Relaxed point defects in PbZrO3 (Pbam)

Each is one defect in a periodic cell, named by the atoms that it adds and removes. Nearby atoms may have rearranged, and its site needn't be the most stable one. Unless it was free, the lattice is the bulk crystal's, which may come from another functional.

Pb in place of one Zr atom (O48Pb17Zr15, charge -3, atomic moments summing to 0.6 μB), relaxed in r2SCAN:
80
Lattice="-5.9167 0 8.221 5.9167 0 8.221 0 11.8255 0" pbc="T T T"
O -0.025 8.812 1.713
Pb 1.106 4.509 1.876
O 0.352 2.229 1.993
Zr -1.462 7.431 2.116
O -0.292 11.454 2.253
O -0.154 6.21 3.024
Pb 1.258 1.577 4.025
Pb -1.698 4.545 4.033
O -1.327 1.598 4.111
Pb 1.638 7.305 4.112
O -1.817 8.023 4.143
O 1.315 10.095 4.114
O 1.703 3.91 4.219
Pb -1.237 10.493 4.2
O -2.857 5.893 5.561
O 2.925 5.95 5.762
O 0.021 5.942 5.979
O 3.093 11.708 6.026
O 0.025 11.812 5.985
Zr -1.432 7.391 6.128
O -2.904 11.739 6.072
Zr -1.532 1.477 6.157
Zr 4.392 1.501 6.159
Zr 1.46 4.432 6.183
Zr -4.404 10.361 6.181
Zr 1.567 10.379 6.158
O 0.087 2.88 6.438
O -2.849 3.007 6.358
O -3.216 8.674 6.447
O 2.792 8.736 6.434
O -0.162 8.982 6.399
O 2.932 2.845 6.459
O -3.854 4.992 7.942
Pb 1.249 1.526 8.115
Pb 4.296 4.53 8.148
O -1.221 1.127 8.231
O 4.733 1.078 8.201
Pb -4.669 1.409 8.207
Pb -1.689 4.405 8.179
O 1.752 4.801 8.229
O 4.158 7.042 8.246
O -1.75 7.075 8.179
Pb -4.167 7.424 8.238
Pb 1.75 7.462 8.188
Pb -1.185 10.294 8.168
O -4.73 10.732 8.217
O 1.229 10.664 8.227
Pb 4.694 10.314 8.341
O 3.197 3.084 10.018
O -2.54 3.18 10.036
O 2.809 8.792 10.012
O -3.017 8.868 9.996
O -0.111 8.963 9.953
O 0.302 2.701 10.077
Zr -1.542 1.433 10.248
Zr 1.44 4.423 10.244
Zr 4.364 1.418 10.255
O -0.07 5.828 10.344
Zr -1.415 7.402 10.282
Zr -4.414 10.33 10.302
Zr 1.488 10.341 10.283
O -3.138 0.144 10.383
O 2.809 0.059 10.46
O 2.943 5.917 10.678
O -2.99 6.126 10.74
O -0.079 11.755 10.669
Pb -1.917 4.412 12.053
Pb 1.173 1.472 12.18
O -1.355 1.816 12.322
O 1.562 4.059 12.281
O -1.389 7.788 12.336
O 1.323 9.969 12.348
Pb 1.75 7.403 12.368
Pb -1.179 10.337 12.475
O 0.061 0.039 13.999
Zr 1.438 4.425 14.307
O 0.11 6.019 14.316
Zr -1.43 7.37 14.354
O -0.229 9.06 14.621
O 0.083 2.935 14.71
